Relaxed structures from a DFT study of the gas-phase ligand exchange Mo(CH2CHCH2)Cp(CO)2 + Si2H6 → MoHCp(CO)2 + CH2CHCH2SiH2SiH3

They can include metastable forms and fragments. Learned potentials proposed many of the starting structures.

The products' complex (10 C, 16 H, 1 Mo, 2 O and 2 Si atoms, singlet), relaxed in ωB97X-D3(BJ):
31
pbc="F F F"
Mo 0.555 -1.523 -0.639
C -1.058 3.176 2.434
H -0.926 4.211 2.764
H -1.993 2.932 1.917
C -0.12 2.249 2.652
H 0.802 2.547 3.171
C -0.177 0.83 2.179
H 0.126 0.128 2.974
H -1.201 0.559 1.874
C -1.243 -2.684 -1.567
H -1.277 -3.773 -1.569
C -1.738 -1.829 -0.534
H -2.243 -2.149 0.376
C -1.508 -0.481 -0.942
H -1.818 0.416 -0.41
C -0.872 -0.509 -2.22
H -0.567 0.36 -2.802
C -0.717 -1.867 -2.604
H -0.261 -2.221 -3.528
C 2.226 -2.011 -1.558
O 3.189 -2.282 -2.124
C 1.092 -3.041 0.493
O 1.384 -3.927 1.165
Si 0.647 2.454 -0.667
H -0.811 2.67 -0.908
H 1.272 2.223 -2.003
H 1.209 3.717 -0.12
Si 1.005 0.588 0.703
H 2.377 0.749 1.262
H 1.755 -0.303 -0.791
H 0.891 -1.208 1.02
